Relaxed crystal structures

RbKPt (F-43m), relaxed in r2SCAN:
{"group": "F-43m", "cell": {"a": 7.706}, "sites": [["Rb", "4a", 0, 0, 0], ["Pt", "4c", 0.25, 0.25, 0.25], ["K", "4b", 0.5, 0.5, 0.5]]}

ThPtGe (F-43m), relaxed in r2SCAN:
{"group": "F-43m", "cell": {"a": 6.622}, "sites": [["Th", "4a", 0, 0, 0], ["Pt", "4c", 0.25, 0.25, 0.25], ["Ge", "4b", 0.5, 0.5, 0.5]]}

NaPtTl (F-43m), relaxed in r2SCAN:
{"group": "F-43m", "cell": {"a": 6.564}, "sites": [["Na", "4a", 0, 0, 0], ["Pt", "4c", 0.25, 0.25, 0.25], ["Tl", "4b", 0.5, 0.5, 0.5]]}

AcPtSb (F-43m), relaxed in r2SCAN:
{"group": "F-43m", "cell": {"a": 7.034}, "sites": [["Ac", "4a", 0, 0, 0], ["Pt", "4c", 0.25, 0.25, 0.25], ["Sb", "4b", 0.5, 0.5, 0.5]]}
